Relaxed surfaces of TiOsP (P-62m)

Miller indices refer to the conventional cell with roughly a = 6.2 Å, c = 3.7 Å. A slab's termination, or an adsorbate's site, needn't be the most stable one. Unless it was free, the lattice is the bulk crystal's, which may come from another functional.

A (11-21) slab (15 Os, 15 P and 15 Ti atoms), relaxed in r2SCAN+rVV10 with the first 15 atoms held:
45
Lattice="7.2333 0 0 -0.792 7.1898 0 0 0 25.4028" pbc="T T F"
Ti 3.94 1.032 10.72
Ti 0.595 4.029 10.72
P 6.441 1.807 10.918
P 1.091 6.6 10.918
Os 3.091 3.45 12.119
P 4.708 5.255 12.107
Ti 1.265 1.411 12.503
Os 5.766 0.401 12.695
Os -0.233 5.775 12.695
Ti 5.823 3.134 13.098
Ti 2.478 6.131 13.098
P 3.766 1.513 13.296
P 1.091 3.909 13.296
P 0.15 0.167 14.485
Os 4.974 5.552 14.497
P 1.359 1.517 7.259
Os 6.232 6.957 7.755
Ti 4.117 4.596 7.888
Os 3.562 1.92 8.207
Os 1.518 3.751 8.207
P 6.593 4.678 8.232
P 3.928 7.065 8.232
Ti 6.19 2.207 8.261
Ti 1.516 6.394 8.261
Os 1.155 1.29 9.684
P 2.744 3.063 9.947
Ti 5.774 6.445 10.109
Os 5.119 3.663 10.188
Os 3.08 5.489 10.188
Ti 3.084 3.443 14.906
Os 2.469 0.748 15.215
Os 0.473 2.536 15.215
Ti 5.17 0.998 15.408
Ti 0.426 5.248 15.408
P 5.567 3.545 15.548
P 2.914 5.922 15.548
Os 0.224 0.25 16.815
Os 4.047 2.485 17.161
Os 2.027 4.295 17.161
Ti 4.72 5.268 17.227
P 1.759 1.964 17.317
Ti 6.599 2.999 17.662
Ti 2.258 6.888 17.662
P 5.394 0.637 18.018
P 0.043 5.432 18.018

A (10-11) slab (24 Os, 24 P and 24 Ti atoms), relaxed in r2SCAN+rVV10:
72
Lattice="6.2209 0 0 0 13.0607 0 0 0 26.8789" pbc="T T F"
P 5.59 1.617 7.579
Ti 4.5 10.075 7.905
Os 1.462 0.52 8.042
Ti 1.255 3.152 8.007
P 3.028 11.869 8.34
P 0.035 5.307 8.398
P 3.37 7.947 8.403
Os 2.348 5.893 8.648
Os 5.461 12.454 8.58
Ti 3.675 1.185 9.11
Ti 0.636 7.723 9.131
P 3.204 3.736 9.282
P 0.099 10.283 9.448
Os 5.471 3.261 9.607
Os 2.399 9.845 9.654
Ti 4.466 5.864 10.095
Os 4.735 8.598 10.294
Ti 1.284 12.418 10.263
Os 1.547 2.12 10.398
Ti 1.315 4.943 10.712
Ti 4.386 11.52 10.715
Os 5.45 0.958 11.127
Os 2.373 7.483 11.081
P 3.124 0.612 11.506
P 0.012 7.181 11.513
Ti 3.565 3.111 11.839
P 6.185 3.113 11.874
P 3.03 9.6 11.908
Ti 0.507 9.695 11.939
P 3.128 5.634 12.404
P 6.202 12.186 12.497
Os 5.431 5.276 12.628
Os 2.306 11.842 12.753
Ti 1.283 1.305 13.163
Ti 4.43 7.834 13.205
Os 4.654 10.605 13.319
Os 1.544 4.268 13.56
Ti 4.393 0.508 13.716
Ti 1.319 7.039 13.674
Os 5.416 3.031 14.126
Os 2.32 9.598 14.25
P 3.092 2.687 14.382
P 0.018 9.239 14.474
Ti 3.617 5.179 14.94
P 6.141 5.274 14.971
Ti 0.454 11.762 15.04
P 3.074 11.76 15.005
P 0.014 1.201 15.373
P 3.122 7.692 15.366
Os 2.339 0.855 15.752
Os 5.484 7.391 15.798
Ti 1.276 3.353 16.164
Ti 4.426 9.931 16.167
Os 4.657 12.753 16.481
Ti 4.395 2.455 16.616
Os 1.624 6.276 16.585
Ti 1.356 9.009 16.784
Os 5.509 5.028 17.225
Os 2.361 11.612 17.272
P 3.209 4.591 17.43
P 0.094 11.137 17.597
Ti 3.746 7.151 17.748
Ti 0.564 0.627 17.769
Os 5.458 8.981 18.231
Os 2.35 2.419 18.299
P 6.138 3.004 18.539
P 0.259 6.927 18.476
P 3.145 9.566 18.481
Os 4.572 1.293 18.837
Ti 4.366 11.721 18.872
Ti 1.39 4.798 18.974
P 2.479 0.196 19.299

A (20-21) slab (30 Os, 30 P and 30 Ti atoms), relaxed in r2SCAN+rVV10:
90
Lattice="6.2209 0 0 0 18.2765 0 0 0 25.579" pbc="T T F"
Os 1.557 0.483 7.821
P 6.057 2.011 8.088
P 3.078 4.36 8.104
P 6.203 13.473 8.121
Ti 4.258 6.661 8.198
P 3.098 10.942 8.208
Ti 1.191 15.796 8.174
P 3.201 17.249 8.498
Ti 3.636 1.597 8.613
Ti 0.579 10.906 8.592
Os 5.379 4.254 8.689
P 0.01 8.262 8.661
Os 2.368 8.708 8.723
Os 2.287 13.354 8.729
Os 5.45 17.873 8.685
Ti 1.351 6.036 8.831
Ti 4.441 15.124 8.834
Os 1.596 3.031 9.482
Os 4.712 12.08 9.462
Ti 4.432 9.359 10.134
Ti 1.385 0.224 10.202
P 3.101 7.119 10.34
P 6.211 16.282 10.314
Os 5.474 2.059 10.525
Os 5.423 6.69 10.461
Os 2.321 11.174 10.512
Os 2.334 15.839 10.465
Ti 3.628 4.465 10.634
P 0.162 4.425 10.703
Ti 0.531 13.635 10.657
P 3.234 13.519 10.752
P 3.124 1.941 11.032
Ti 1.202 8.736 10.997
Ti 4.331 17.902 10.971
P 6.217 11.104 11.053
Os 1.555 6.047 11.729
Os 4.692 15.13 11.676
P 6.196 0.846 12.41
Ti 1.3 3.102 12.411
P 3.095 9.972 12.391
Ti 4.405 12.246 12.4
Os 5.412 5.15 12.718
P 6.163 7.44 12.825
Ti 3.674 7.458 12.795
Os 5.43 9.708 12.811
Os 2.32 14.336 12.768
Ti 0.564 16.586 12.784
P 3.053 16.603 12.754
Os 2.302 0.617 12.861
Ti 4.411 2.665 13.168
P 3.086 4.921 13.169
Ti 1.294 11.798 13.179
P 6.206 14.071 13.188
Os 1.582 8.913 13.903
Os 4.666 17.996 13.85
P 0.013 3.826 14.548
P 3.106 12.939 14.526
Ti 1.22 6.142 14.608
Ti 4.313 15.307 14.582
P 0.124 10.524 14.827
Ti 0.518 1.302 14.945
P 3.272 1.342 14.876
Ti 3.642 10.409 14.922
Os 2.364 3.708 15.054
Os 5.445 8.205 15.114
Os 5.432 12.87 15.067
Os 2.313 17.353 15.118
P 6.211 16.925 15.239
P 3.101 7.761 15.265
Ti 4.495 5.543 15.377
Ti 1.321 14.684 15.445
Os 4.706 2.736 16.097
Os 1.602 11.963 16.117
Ti 1.331 8.919 16.745
Ti 4.461 18.007 16.748
Os 2.269 1.513 16.89
Os 2.34 6.171 16.894
Os 5.397 10.69 16.85
Os 5.478 15.336 16.856
P 3.121 15.782 16.918
Ti 0.526 4.17 16.966
Ti 3.69 13.137 16.988
P 0.091 6.795 17.081
Ti 4.302 8.248 17.405
P 6.208 13.102 17.371
Ti 1.147 17.382 17.381
P 6.188 1.407 17.475
P 2.946 3.756 17.491
P 3.092 10.571 17.458
Os 4.668 5.284 17.758

A (11-20) slab (24 Os, 24 P and 24 Ti atoms), relaxed in r2SCAN+rVV10 with the first 28 atoms held:
72
Lattice="7.3813 0 0 3.6906 10.7749 0 0 0 26.3628" pbc="T T F"
Os 3.691 1.36 11.489
Os 7.381 1.36 11.489
Os 3.691 9.414 11.489
Os 7.381 9.414 11.489
P 1.845 0 12.274
P 5.536 0 12.274
P 3.691 3.592 12.274
P 7.381 3.592 12.274
P 3.691 7.183 12.274
P 7.381 7.183 12.274
Ti 1.845 5.387 12.792
Ti 5.536 5.387 12.792
Ti 1.845 2.246 13.571
Ti 5.536 2.246 13.571
Ti 5.536 8.529 13.571
Ti 9.227 8.529 13.571
Os 0 0 13.845
Os 3.691 0 13.845
Os 3.691 4.027 14.599
Os 7.381 4.027 14.599
Os 3.691 6.748 14.599
Os 7.381 6.748 14.599
P 3.691 1.796 15.385
P 7.381 1.796 15.385
P 1.845 5.387 15.385
P 5.536 5.387 15.385
P 3.691 8.979 15.385
P 7.381 8.979 15.385
Ti 1.845 1.872 7.464
Ti 9.227 8.616 7.501
Ti 5.536 8.925 7.499
Ti 5.536 2.348 7.645
Os 3.996 0.02 7.711
Os 7.075 0.02 7.711
P 9.227 5.949 7.785
Os 3.324 4.027 8.402
Os 7.748 4.027 8.402
Os 3.952 6.805 8.395
Os 7.12 6.805 8.395
P 5.536 5.025 8.636
P 3.634 1.815 9.19
P 7.438 1.815 9.19
P 3.67 8.985 9.195
P 7.402 8.985 9.195
Ti 1.845 0.008 9.638
Ti 5.536 0.024 9.728
Ti 9.227 7.278 10.297
Ti 5.536 3.107 10.446
Ti 1.845 3.418 10.427
Ti 5.536 7.635 10.446
Os 3.984 5.395 10.705
Os 7.088 5.395 10.705
Ti 5.536 0.011 15.905
Ti 5.536 10.763 15.91
Ti 1.845 3.196 16.652
Ti 9.227 7.581 16.653
Ti 5.536 3.047 16.816
Ti 5.536 7.732 16.819
Os 3.73 5.389 16.935
Os 7.342 5.389 16.935
Os 3.466 1.345 17.665
Os 7.606 1.345 17.665
Os 3.465 9.43 17.667
Os 7.607 9.43 17.667
P 5.536 0.476 18.413
P 5.536 10.297 18.415
P 3.639 3.573 18.554
P 7.433 3.573 18.554
P 3.638 7.202 18.556
P 7.434 7.202 18.556
Ti 1.845 5.387 18.782
Ti 5.536 5.389 18.776
